Relaxed structures from a DFT study of CO2 adsorbed on Rh(211) precovered with 15.0 O per nm²

They can include metastable forms and reference structures, such as a clean host or a free molecule. Learned potentials proposed many of the starting structures, and made any amorphous part.

A slab (CO18Rh72), relaxed in rev-vdW-DF2 with the first 36 atoms held:
91
Lattice="10.4379 0 0 -2.0876 10.227 0 0 0 25" pbc="T T F"
Rh 9.394 0.852 6
Rh 7.307 2.557 6
Rh 5.219 4.261 6
Rh 3.131 5.966 6
Rh 1.044 7.67 6
Rh -1.044 9.375 6
Rh 3.479 0 6.778
Rh 1.392 1.704 6.778
Rh -0.696 3.409 6.778
Rh 7.654 5.114 6.778
Rh 5.567 6.818 6.778
Rh 3.479 8.523 6.778
Rh 5.915 0.852 7.556
Rh 3.827 2.557 7.556
Rh 1.74 4.261 7.556
Rh -0.348 5.966 7.556
Rh 8.002 7.67 7.556
Rh 5.915 9.375 7.556
Rh 0 0 8.334
Rh 8.35 1.704 8.334
Rh 6.263 3.409 8.334
Rh 4.175 5.114 8.334
Rh 2.088 6.818 8.334
Rh 0 8.523 8.334
Rh 2.436 0.852 9.112
Rh 0.348 2.557 9.112
Rh 8.698 4.261 9.112
Rh 6.611 5.966 9.112
Rh 4.523 7.67 9.112
Rh 2.436 9.375 9.112
Rh 6.959 0 9.89
Rh 4.871 1.704 9.89
Rh 2.783 3.409 9.89
Rh 0.696 5.114 9.89
Rh -1.392 6.818 9.89
Rh 6.959 8.523 9.89
Rh 9.389 0.847 10.658
Rh 7.311 2.562 10.666
Rh 5.222 4.267 10.668
Rh 3.127 5.96 10.659
Rh 1.049 7.675 10.665
Rh -1.04 9.381 10.665
Rh 3.479 -0.001 11.446
Rh 1.383 1.706 11.442
Rh -0.694 3.402 11.441
Rh 7.654 5.113 11.446
Rh 5.559 6.819 11.441
Rh 3.481 8.515 11.441
Rh 5.894 0.852 12.166
Rh 3.832 2.538 12.166
Rh 1.73 4.25 12.182
Rh -0.368 5.966 12.166
Rh 8.007 7.652 12.165
Rh 5.905 9.363 12.182
Rh 10.367 0.009 13.008
Rh 8.373 1.639 13.009
Rh 6.229 3.363 13.012
Rh 4.105 5.124 13.009
Rh 2.11 6.751 13.011
Rh -0.036 8.478 13.008
Rh 0.389 2.604 13.825
Rh 4.564 7.718 13.826
Rh 2.559 1.01 13.927
Rh 8.831 4.418 13.924
Rh 6.738 6.13 13.926
Rh 2.565 9.525 13.926
O 7.632 2.908 14.31
O 5.501 4.652 14.302
O 1.363 8.018 14.308
O -0.766 9.76 14.304
Rh 7.076 0.031 14.697
O 9.119 0.522 14.68
Rh 2.796 3.533 14.705
Rh 0.817 5.147 14.703
O 2.86 5.633 14.691
Rh 6.972 8.649 14.71
Rh 5.01 1.878 15.033
Rh -1.246 6.994 15.055
O 3.813 0.407 15.331
O 1.635 2.082 15.284
O -0.375 3.72 15.284
O 7.99 5.527 15.327
O 5.811 7.197 15.285
O 3.799 8.832 15.283
O 6.559 1.351 15.958
O 4.201 3.296 15.954
O 0.302 6.462 15.969
O 8.37 8.411 15.965
O 9.242 1.531 17.562
C 8.645 2.535 17.63
O 8.055 3.542 17.706

A slab (CO18Rh72), relaxed in rev-vdW-DF2 with the first 36 atoms held:
91
Lattice="10.4379 0 0 -2.0876 10.227 0 0 0 25" pbc="T T F"
Rh 9.394 0.852 6
Rh 7.307 2.557 6
Rh 5.219 4.261 6
Rh 3.131 5.966 6
Rh 1.044 7.67 6
Rh -1.044 9.375 6
Rh 3.479 0 6.778
Rh 1.392 1.704 6.778
Rh -0.696 3.409 6.778
Rh 7.654 5.114 6.778
Rh 5.567 6.818 6.778
Rh 3.479 8.523 6.778
Rh 5.915 0.852 7.556
Rh 3.827 2.557 7.556
Rh 1.74 4.261 7.556
Rh -0.348 5.966 7.556
Rh 8.002 7.67 7.556
Rh 5.915 9.375 7.556
Rh 0 0 8.334
Rh 8.35 1.704 8.334
Rh 6.263 3.409 8.334
Rh 4.175 5.114 8.334
Rh 2.088 6.818 8.334
Rh 0 8.523 8.334
Rh 2.436 0.852 9.112
Rh 0.348 2.557 9.112
Rh 8.698 4.261 9.112
Rh 6.611 5.966 9.112
Rh 4.523 7.67 9.112
Rh 2.436 9.375 9.112
Rh 6.959 0 9.89
Rh 4.871 1.704 9.89
Rh 2.783 3.409 9.89
Rh 0.696 5.114 9.89
Rh -1.392 6.818 9.89
Rh 6.959 8.523 9.89
Rh 9.389 0.847 10.658
Rh 7.311 2.562 10.666
Rh 5.222 4.267 10.668
Rh 3.127 5.96 10.659
Rh 1.049 7.675 10.665
Rh -1.041 9.381 10.665
Rh 3.478 -0.001 11.445
Rh 1.383 1.706 11.442
Rh -0.694 3.402 11.441
Rh 7.654 5.113 11.446
Rh 5.559 6.819 11.441
Rh 3.481 8.515 11.441
Rh 5.894 0.852 12.166
Rh 3.832 2.537 12.166
Rh 1.73 4.25 12.182
Rh -0.368 5.966 12.166
Rh 8.007 7.652 12.165
Rh 5.905 9.363 12.182
Rh 10.367 0.009 13.009
Rh 8.373 1.639 13.009
Rh 6.228 3.363 13.013
Rh 4.105 5.124 13.009
Rh 2.11 6.751 13.011
Rh -0.037 8.479 13.007
Rh 0.389 2.605 13.825
Rh 4.564 7.718 13.826
Rh 2.558 1.01 13.927
Rh 8.83 4.418 13.924
Rh 6.737 6.131 13.925
Rh 2.564 9.524 13.925
O 7.633 2.909 14.31
O 5.502 4.653 14.302
O 1.362 8.018 14.308
O -0.767 9.76 14.304
Rh 7.076 0.031 14.696
O 9.118 0.522 14.682
Rh 2.796 3.533 14.704
Rh 0.817 5.148 14.704
O 2.859 5.632 14.691
Rh 6.972 8.649 14.71
Rh 5.008 1.877 15.029
Rh -1.246 6.996 15.057
O 3.811 0.406 15.33
O 1.635 2.083 15.284
O -0.376 3.72 15.284
O 7.991 5.529 15.326
O 5.811 7.198 15.285
O 3.798 8.832 15.283
O 6.556 1.351 15.956
O 4.202 3.296 15.953
O 0.302 6.462 15.97
O 8.369 8.412 15.967
O 9.208 1.578 17.573
C 8.594 2.572 17.622
O 7.987 3.57 17.681

A slab (CO18Rh72), relaxed in rev-vdW-DF2 with the first 36 atoms held:
91
Lattice="10.4379 0 0 -2.0876 10.227 0 0 0 25" pbc="T T F"
Rh 9.394 0.852 6
Rh 7.307 2.557 6
Rh 5.219 4.261 6
Rh 3.131 5.966 6
Rh 1.044 7.67 6
Rh -1.044 9.375 6
Rh 3.479 0 6.778
Rh 1.392 1.704 6.778
Rh -0.696 3.409 6.778
Rh 7.654 5.114 6.778
Rh 5.567 6.818 6.778
Rh 3.479 8.523 6.778
Rh 5.915 0.852 7.556
Rh 3.827 2.557 7.556
Rh 1.74 4.261 7.556
Rh -0.348 5.966 7.556
Rh 8.002 7.67 7.556
Rh 5.915 9.375 7.556
Rh 0 0 8.334
Rh 8.35 1.704 8.334
Rh 6.263 3.409 8.334
Rh 4.175 5.114 8.334
Rh 2.088 6.818 8.334
Rh 0 8.523 8.334
Rh 2.436 0.852 9.112
Rh 0.348 2.557 9.112
Rh 8.698 4.261 9.112
Rh 6.611 5.966 9.112
Rh 4.523 7.67 9.112
Rh 2.436 9.375 9.112
Rh 6.959 0 9.89
Rh 4.871 1.704 9.89
Rh 2.783 3.409 9.89
Rh 0.696 5.114 9.89
Rh -1.392 6.818 9.89
Rh 6.959 8.523 9.89
Rh 9.39 0.846 10.658
Rh 7.312 2.561 10.665
Rh 5.223 4.267 10.665
Rh 3.127 5.96 10.659
Rh 1.049 7.675 10.668
Rh -1.04 9.38 10.666
Rh 3.479 0 11.446
Rh 1.384 1.705 11.441
Rh -0.693 3.401 11.442
Rh 7.654 5.112 11.446
Rh 5.559 6.818 11.441
Rh 3.482 8.515 11.441
Rh 5.896 0.853 12.165
Rh 3.832 2.538 12.166
Rh 1.731 4.25 12.182
Rh -0.368 5.966 12.166
Rh 8.006 7.65 12.166
Rh 5.905 9.363 12.182
Rh 10.37 0.009 13.009
Rh 8.374 1.637 13.009
Rh 6.227 3.364 13.008
Rh 4.106 5.122 13.011
Rh 2.112 6.752 13.009
Rh -0.038 8.48 13.013
Rh 0.387 2.606 13.825
Rh 4.563 7.72 13.826
Rh 2.563 1.013 13.924
Rh 8.829 4.413 13.927
Rh 6.732 6.122 13.926
Rh 2.572 9.532 13.925
O 7.629 2.906 14.304
O 5.497 4.643 14.308
O 1.371 8.025 14.302
O -0.764 9.765 14.31
Rh 7.08 0.038 14.71
O 9.126 0.516 14.683
Rh 2.793 3.534 14.703
Rh 0.815 5.151 14.704
O 2.859 5.632 14.691
Rh 6.966 8.644 14.697
Rh -1.25 6.988 15.031
Rh 5.017 1.883 15.056
O 3.819 0.413 15.326
O 1.633 2.08 15.284
O -0.374 3.723 15.284
O 7.987 5.52 15.331
O 5.807 7.193 15.283
O 3.802 8.837 15.285
O 6.568 1.36 15.966
O 4.184 3.293 15.97
O 0.302 6.481 15.953
O 8.363 8.399 15.957
C 0.815 0.422 17.624
O 10.157 0.826 17.576
O 1.914 0.026 17.681

A slab (CO18Rh72), relaxed in rev-vdW-DF2 with the first 36 atoms held:
91
Lattice="10.4379 0 0 -2.0876 10.227 0 0 0 25" pbc="T T F"
Rh 9.394 0.852 6
Rh 7.307 2.557 6
Rh 5.219 4.261 6
Rh 3.131 5.966 6
Rh 1.044 7.67 6
Rh -1.044 9.375 6
Rh 3.479 0 6.778
Rh 1.392 1.704 6.778
Rh -0.696 3.409 6.778
Rh 7.654 5.114 6.778
Rh 5.567 6.818 6.778
Rh 3.479 8.523 6.778
Rh 5.915 0.852 7.556
Rh 3.827 2.557 7.556
Rh 1.74 4.261 7.556
Rh -0.348 5.966 7.556
Rh 8.002 7.67 7.556
Rh 5.915 9.375 7.556
Rh 0 0 8.334
Rh 8.35 1.704 8.334
Rh 6.263 3.409 8.334
Rh 4.175 5.114 8.334
Rh 2.088 6.818 8.334
Rh 0 8.523 8.334
Rh 2.436 0.852 9.112
Rh 0.348 2.557 9.112
Rh 8.698 4.261 9.112
Rh 6.611 5.966 9.112
Rh 4.523 7.67 9.112
Rh 2.436 9.375 9.112
Rh 6.959 0 9.89
Rh 4.871 1.704 9.89
Rh 2.783 3.409 9.89
Rh 0.696 5.114 9.89
Rh -1.392 6.818 9.89
Rh 6.959 8.523 9.89
Rh 9.39 0.847 10.659
Rh 7.312 2.561 10.666
Rh 5.222 4.266 10.666
Rh 3.127 5.96 10.658
Rh 1.048 7.675 10.666
Rh -1.04 9.381 10.666
Rh 3.479 -0.001 11.446
Rh 1.384 1.705 11.443
Rh -0.694 3.401 11.443
Rh 7.654 5.113 11.446
Rh 5.559 6.819 11.441
Rh 3.481 8.515 11.441
Rh 5.895 0.853 12.165
Rh 3.831 2.537 12.166
Rh 1.73 4.249 12.182
Rh -0.368 5.966 12.166
Rh 8.007 7.651 12.165
Rh 5.906 9.364 12.182
Rh 10.367 0.009 13.012
Rh 8.374 1.638 13.011
Rh 6.227 3.363 13.01
Rh 4.105 5.123 13.008
Rh 2.111 6.751 13.008
Rh -0.038 8.478 13.01
Rh 0.389 2.608 13.828
Rh 4.563 7.719 13.821
Rh 2.559 1.014 13.927
Rh 8.832 4.415 13.927
Rh 6.737 6.124 13.923
Rh 2.565 9.53 13.922
O 7.631 2.909 14.306
O 5.499 4.649 14.304
O 1.367 8.022 14.304
O -0.764 9.763 14.306
Rh 7.078 0.034 14.704
O 9.12 0.517 14.693
Rh 2.796 3.536 14.707
Rh 0.818 5.152 14.707
O 2.863 5.636 14.68
Rh 6.967 8.646 14.705
Rh 5.012 1.878 15.04
Rh -1.251 6.992 15.041
O 3.813 0.407 15.332
O 1.636 2.084 15.286
O -0.373 3.724 15.286
O 7.987 5.522 15.332
O 5.807 7.191 15.281
O 3.796 8.834 15.281
O 6.564 1.359 15.957
O 4.198 3.296 15.958
O 0.302 6.478 15.959
O 8.368 8.408 15.958
O 3.415 6.405 17.561
C 4.149 7.274 17.833
O 4.881 8.143 18.112

A slab (CO18Rh72), relaxed in rev-vdW-DF2 with the first 36 atoms held:
91
Lattice="10.4379 0 0 -2.0876 10.227 0 0 0 25" pbc="T T F"
Rh 9.394 0.852 6
Rh 7.307 2.557 6
Rh 5.219 4.261 6
Rh 3.131 5.966 6
Rh 1.044 7.67 6
Rh -1.044 9.375 6
Rh 3.479 0 6.778
Rh 1.392 1.704 6.778
Rh -0.696 3.409 6.778
Rh 7.654 5.114 6.778
Rh 5.567 6.818 6.778
Rh 3.479 8.523 6.778
Rh 5.915 0.852 7.556
Rh 3.827 2.557 7.556
Rh 1.74 4.261 7.556
Rh -0.348 5.966 7.556
Rh 8.002 7.67 7.556
Rh 5.915 9.375 7.556
Rh 0 0 8.334
Rh 8.35 1.704 8.334
Rh 6.263 3.409 8.334
Rh 4.175 5.114 8.334
Rh 2.088 6.818 8.334
Rh 0 8.523 8.334
Rh 2.436 0.852 9.112
Rh 0.348 2.557 9.112
Rh 8.698 4.261 9.112
Rh 6.611 5.966 9.112
Rh 4.523 7.67 9.112
Rh 2.436 9.375 9.112
Rh 6.959 0 9.89
Rh 4.871 1.704 9.89
Rh 2.783 3.409 9.89
Rh 0.696 5.114 9.89
Rh -1.392 6.818 9.89
Rh 6.959 8.523 9.89
Rh 9.39 0.847 10.658
Rh 7.312 2.561 10.667
Rh 5.222 4.267 10.667
Rh 3.127 5.96 10.659
Rh 1.049 7.675 10.666
Rh -1.04 9.381 10.665
Rh 3.479 -0.001 11.445
Rh 1.385 1.706 11.441
Rh -0.694 3.401 11.442
Rh 7.654 5.113 11.445
Rh 5.559 6.818 11.441
Rh 3.482 8.515 11.442
Rh 5.895 0.853 12.166
Rh 3.831 2.537 12.166
Rh 1.73 4.25 12.183
Rh -0.367 5.966 12.166
Rh 8.007 7.651 12.166
Rh 5.906 9.364 12.181
Rh 10.37 0.01 13.009
Rh 8.374 1.637 13.01
Rh 6.226 3.364 13.011
Rh 4.106 5.122 13.011
Rh 2.112 6.751 13.01
Rh -0.036 8.479 13.009
Rh 0.387 2.607 13.826
Rh 4.561 7.721 13.823
Rh 2.558 1.011 13.926
Rh 8.829 4.415 13.925
Rh 6.734 6.121 13.923
Rh 2.568 9.53 13.927
O 7.631 2.907 14.304
O 5.497 4.646 14.308
O 1.368 8.022 14.303
O -0.766 9.759 14.307
Rh 7.078 0.037 14.709
O 9.122 0.515 14.69
Rh 2.791 3.533 14.703
Rh 0.814 5.152 14.706
O 2.858 5.631 14.693
Rh 6.968 8.646 14.685
Rh 5.011 1.878 15.045
Rh -1.252 6.99 15.042
O 3.811 0.408 15.332
O 1.632 2.081 15.284
O -0.375 3.723 15.284
O 7.987 5.521 15.33
O 5.807 7.193 15.279
O 3.8 8.835 15.283
O 6.565 1.364 15.958
O 4.189 3.294 15.961
O 0.3 6.478 15.96
O 8.354 8.401 15.963
O 5.804 8.803 17.999
C 6.321 7.766 18.16
O 6.835 6.729 18.321
